Relaxed structures from a DFT study of gaseous IrMeF3; name: trifluoro(methyl)iridium

They can include metastable forms and fragments. An ion may have rearranged or come apart. Learned potentials proposed many of the starting structures.

The neutral form of IrMeF3 (1 C, 3 F, 3 H and 1 Ir atoms, quartet), relaxed in ωB97X-D3(BJ):
8
pbc="F F F"
Ir -0.141 -0.295 -0.878
C 0.3 0.357 0.996
H 0.034 -0.402 1.73
H -0.203 1.301 1.193
H 1.39 0.503 0.982
F -0.278 1.455 -1.441
F 0.244 -2.019 -0.351
F -1.346 -0.899 -2.231

The cation of IrMeF3 (1 C, 3 F, 3 H and 1 Ir atoms, charge +1, singlet), relaxed in ωB97X-D3(BJ):
8
pbc="F F F"
Ir -0.096 -0.343 -1.02
C 0.086 0.306 0.912
H -0.245 -0.527 1.533
H -0.563 1.18 0.988
H 1.142 0.545 1.042
F 0.572 1.157 -1.731
F 0.975 -1.758 -0.797
F -1.87 -0.56 -0.927

The anion of IrMeF3 (1 C, 3 F, 3 H and 1 Ir atoms, charge -1, triplet), relaxed in ωB97X-D3(BJ):
8
pbc="F F F"
Ir -0.215 -0.297 -0.851
C 0.262 0.364 1.041
H -0.129 -0.316 1.808
H -0.171 1.355 1.209
H 1.349 0.437 1.176
F -1.098 1.321 -1.228
F 0.675 -1.906 -0.455
F -0.674 -0.958 -2.701
